Relaxed surfaces of LaAlGa (P63/mmc)

Miller indices refer to the conventional cell with roughly a = 4.4 Å, c = 9.0 Å. A slab's termination, or an adsorbate's site, needn't be the most stable one. Unless it was free, the lattice is the bulk crystal's, which may come from another functional.

A (10-12) slab (10 Al, 10 Ga and 10 La atoms), relaxed in r2SCAN:
30
Lattice="4.3533 0 0 0 11.7698 0 0 0 28.1842" pbc="T T F"
Al 2.177 1.192 7.979
Ga 0 7.196 8.113
La 0 3.542 8.307
La 2.177 9.409 8.296
Ga 0 0.235 8.841
Al 2.177 6.101 8.794
Ga 2.177 4.353 10.66
Al 0 10.205 10.652
La 2.177 1.01 11.229
La 0 6.894 11.271
Al 0 3.586 11.673
Ga 2.177 9.494 11.698
Ga 0 1.972 13.592
Al 2.177 7.87 13.616
La 2.177 4.524 14.092
La 0 10.409 14.092
Al 2.177 1.178 14.568
Ga 0 7.076 14.592
Al 0 5.462 16.511
Ga 2.177 11.324 16.487
La 0 2.154 16.914
La 2.177 8.038 16.956
Ga 2.177 4.695 17.524
Al 0 10.613 17.533
Ga 0 8.813 19.343
Al 2.177 2.947 19.39
La 0 5.506 19.877
La 2.177 11.409 19.889
Ga 0 1.852 20.071
Al 2.177 7.856 20.205

A (0001) slab (4 Al, 4 Ga and 4 La atoms), relaxed in r2SCAN with the first 6 atoms held:
12
Lattice="4.3533 0 0 -2.1766 3.7701 0 0 0 31.4554" pbc="T T F"
La 0 0 12.339
Al 2.177 1.257 14.598
Ga 0 2.513 14.598
La 0 0 16.857
Ga 2.177 1.257 19.117
Al 0 2.513 19.117
La 0 0 8.013
Al 0 2.513 10.009
Ga 2.177 1.257 10.081
La 0 0 21.435
Ga 0 2.513 23.249
Al 2.177 1.257 23.478

A (10-13) slab (10 Al, 10 Ga and 10 La atoms), relaxed in r2SCAN with the first 10 atoms held:
30
Lattice="4.3533 0 0 2.1766 14.4773 0 0 0 27.211" pbc="T T F"
Al 4.353 9.015 11.546
Ga 2.177 8.034 12.331
La 2.177 11.408 12.527
Ga 4.353 0.304 12.723
Al 4.353 13.8 13.507
La 2.177 2.696 13.704
Al 2.177 6.07 13.9
Ga 4.353 5.088 14.684
La 4.353 8.462 14.88
Ga 4.353 11.836 15.076
La 4.353 3.154 8.079
Ga 4.353 6.554 8.389
Al 2.177 5.333 8.777
La 2.177 8.67 9.044
Al 2.177 12.174 9.32
Ga 4.353 11.066 10.022
La 4.353 14.348 10.187
Ga 2.177 3.246 10.327
Al 4.353 2.22 11.106
La 4.353 5.63 11.448
Al 2.177 10.897 15.966
La 2.177 14.292 15.972
Al 4.353 3.101 16.263
Ga 2.177 1.966 16.847
La 2.177 5.443 17.271
Ga 2.177 8.689 17.285
Al 4.353 7.597 18.017
Al 4.353 14.251 18.329
La 4.353 11.01 18.425
Ga 2.177 13.018 18.861

A (11-24) slab (14 Al, 14 Ga and 14 La atoms), relaxed in r2SCAN:
42
Lattice="7.5401 0 0 0 12.549 0 0 0 25.0452" pbc="T T F"
La 0.015 0.316 7.902
La 7.525 6.59 7.902
Al 1.229 3.609 8.017
Al 6.311 9.884 8.017
Ga 6.306 3.721 8.118
Ga 1.234 9.996 8.118
Ga 2.501 1.929 9.426
Al 5.026 1.916 9.371
La 3.766 4.988 9.355
Al 2.514 8.19 9.371
Ga 5.039 8.204 9.426
La 3.774 11.262 9.355
Al 1.28 0.298 10.898
Ga 6.265 0.324 10.9
Ga 1.275 6.599 10.9
Al 6.26 6.572 10.898
La 7.538 3.437 11.11
La 0.002 9.711 11.11
La 3.77 1.978 12.523
Al 2.525 5.115 12.523
Ga 5.01 5.115 12.523
La 3.77 8.252 12.523
Ga 2.53 11.39 12.523
Al 5.015 11.39 12.523
La 0.002 0.519 13.935
La 7.538 6.793 13.935
Ga 1.275 3.632 14.146
Al 6.26 3.658 14.148
Al 1.28 9.933 14.148
Ga 6.265 9.906 14.146
Ga 5.039 2.027 15.62
Ga 2.501 8.301 15.62
Al 2.514 2.04 15.674
La 3.766 5.242 15.69
Al 5.026 8.315 15.674
La 3.774 11.517 15.69
Ga 1.234 0.235 16.927
Ga 6.306 6.509 16.927
Al 6.311 0.346 17.028
Al 1.229 6.621 17.028
La 7.525 3.64 17.143
La 0.015 9.914 17.143
